Relaxed structures: HfMoGa6

In HfMoGa6, one Hf atom in 4 was replaced by Ti or Ta. All runs used one cell of 32 atoms, in which the atoms and the lattice relaxed.

HfMoGa6 (P4/mmm), relaxed in r2SCAN+D3(BJ):
{"group": "P4/mmm", "cell": {"a": 3.781, "c": 8.685}, "sites": [["Ga", "1b", 0, 0, 0.5], ["Ga", "1c", 0.5, 0.5, 0], ["Ga", "4i", 0, 0.5, 0.2554], ["Hf", "1a", 0, 0, 0], ["Mo", "1d", 0.5, 0.5, 0.5]]}

HfMoGa6 (P4/mmm), relaxed in HSE06:
{"group": "P4/mmm", "cell": {"a": 3.81, "c": 8.746}, "sites": [["Ga", "1b", 0, 0, 0.5], ["Ga", "1c", 0.5, 0.5, 0], ["Ga", "4i", 0, 0.5, 0.2548], ["Hf", "1a", 0, 0, 0], ["Mo", "1d", 0.5, 0.5, 0.5]]}

Ti substituting for Hf in HfMoGa6 (P4/mmm), 1 in 4, relaxed in r2SCAN:
{"group": "I4/mmm", "cell": {"a": 7.575, "c": 17.416}, "sites": [["Ga", "4d", 0, 0.5, 0.25], ["Ga", "4e", 0, 0, 0.2496], ["Ga", "8h", 0.2452, 0.2452, 0], ["Ga", "16n", 0, 0.2484, 0.1264], ["Ga", "16n", 0, 0.2503, 0.3726], ["Hf", "2b", 0, 0, 0.5], ["Hf", "4c", 0, 0.5, 0], ["Mo", "8f", 0.25, 0.25, 0.25], ["Ti", "2a", 0, 0, 0]]}

Ti substituting for Hf in HfMoGa6 (P4/mmm), 1 in 4, relaxed in PBEsol:
{"group": "I4/mmm", "cell": {"a": 7.548, "c": 17.319}, "sites": [["Ga", "4d", 0, 0.5, 0.25], ["Ga", "4e", 0, 0, 0.2498], ["Ga", "8h", 0.2452, 0.2452, 0], ["Ga", "16n", 0, 0.2484, 0.1266], ["Ga", "16n", 0, 0.2503, 0.3725], ["Hf", "2b", 0, 0, 0.5], ["Hf", "4c", 0, 0.5, 0], ["Mo", "8f", 0.25, 0.25, 0.25], ["Ti", "2a", 0, 0, 0]]}

Ti substituting for Hf in HfMoGa6 (P4/mmm), 1 in 4, relaxed in r2SCAN+D3(BJ):
{"group": "I4/mmm", "cell": {"a": 7.535, "c": 17.31}, "sites": [["Ga", "4d", 0, 0.5, 0.25], ["Ga", "4e", 0, 0, 0.2496], ["Ga", "8h", 0.2452, 0.2452, 0], ["Ga", "16n", 0, 0.2484, 0.1263], ["Ga", "16n", 0, 0.2503, 0.3727], ["Hf", "2b", 0, 0, 0.5], ["Hf", "4c", 0, 0.5, 0], ["Mo", "8f", 0.25, 0.25, 0.25], ["Ti", "2a", 0, 0, 0]]}

Ti substituting for Hf in HfMoGa6 (P4/mmm), 1 in 4, relaxed in HSE06:
{"group": "I4/mmm", "cell": {"a": 7.59, "c": 17.429}, "sites": [["Ga", "4d", 0, 0.5, 0.25], ["Ga", "4e", 0, 0, 0.2496], ["Ga", "8h", 0.245, 0.245, 0], ["Ga", "16n", 0, 0.2481, 0.1258], ["Ga", "16n", 0, 0.2505, 0.373], ["Hf", "2b", 0, 0, 0.5], ["Hf", "4c", 0, 0.5, 0], ["Mo", "8f", 0.25, 0.25, 0.25], ["Ti", "2a", 0, 0, 0]]}

Ta substituting for Hf in HfMoGa6 (P4/mmm), 1 in 4, relaxed in r2SCAN:
{"group": "I4/mmm", "cell": {"a": 7.592, "c": 17.354}, "sites": [["Ga", "4d", 0, 0.5, 0.25], ["Ga", "4e", 0, 0, 0.2497], ["Ga", "8h", 0.2479, 0.2479, 0], ["Ga", "16n", 0, 0.2493, 0.1266], ["Ga", "16n", 0, 0.2506, 0.3726], ["Hf", "2b", 0, 0, 0.5], ["Hf", "4c", 0, 0.5, 0], ["Mo", "8f", 0.25, 0.25, 0.25], ["Ta", "2a", 0, 0, 0]]}

Ta substituting for Hf in HfMoGa6 (P4/mmm), 1 in 4, relaxed in PBEsol:
{"group": "I4/mmm", "cell": {"a": 7.564, "c": 17.267}, "sites": [["Ga", "4d", 0, 0.5, 0.25], ["Ga", "4e", 0, 0, 0.2498], ["Ga", "8h", 0.248, 0.248, 0], ["Ga", "16n", 0, 0.2493, 0.1269], ["Ga", "16n", 0, 0.2505, 0.3724], ["Hf", "2b", 0, 0, 0.5], ["Hf", "4c", 0, 0.5, 0], ["Mo", "8f", 0.25, 0.25, 0.25], ["Ta", "2a", 0, 0, 0]]}

Ta substituting for Hf in HfMoGa6 (P4/mmm), 1 in 4, relaxed in r2SCAN+D3(BJ):
{"group": "I4/mmm", "cell": {"a": 7.553, "c": 17.249}, "sites": [["Ga", "4d", 0, 0.5, 0.25], ["Ga", "4e", 0, 0, 0.2498], ["Ga", "8h", 0.248, 0.248, 0], ["Ga", "16n", 0, 0.2493, 0.1266], ["Ga", "16n", 0, 0.2506, 0.3727], ["Hf", "2b", 0, 0, 0.5], ["Hf", "4c", 0, 0.5, 0], ["Mo", "8f", 0.25, 0.25, 0.25], ["Ta", "2a", 0, 0, 0]]}

Ta substituting for Hf in HfMoGa6 (P4/mmm), 1 in 4, relaxed in HSE06:
{"group": "I4/mmm", "cell": {"a": 7.608, "c": 17.36}, "sites": [["Ga", "4d", 0, 0.5, 0.25], ["Ga", "4e", 0, 0, 0.2502], ["Ga", "8h", 0.2479, 0.2479, 0], ["Ga", "16n", 0, 0.2494, 0.126], ["Ga", "16n", 0, 0.2505, 0.3734], ["Hf", "2b", 0, 0, 0.5], ["Hf", "4c", 0, 0.5, 0], ["Mo", "8f", 0.25, 0.25, 0.25], ["Ta", "2a", 0, 0, 0]]}
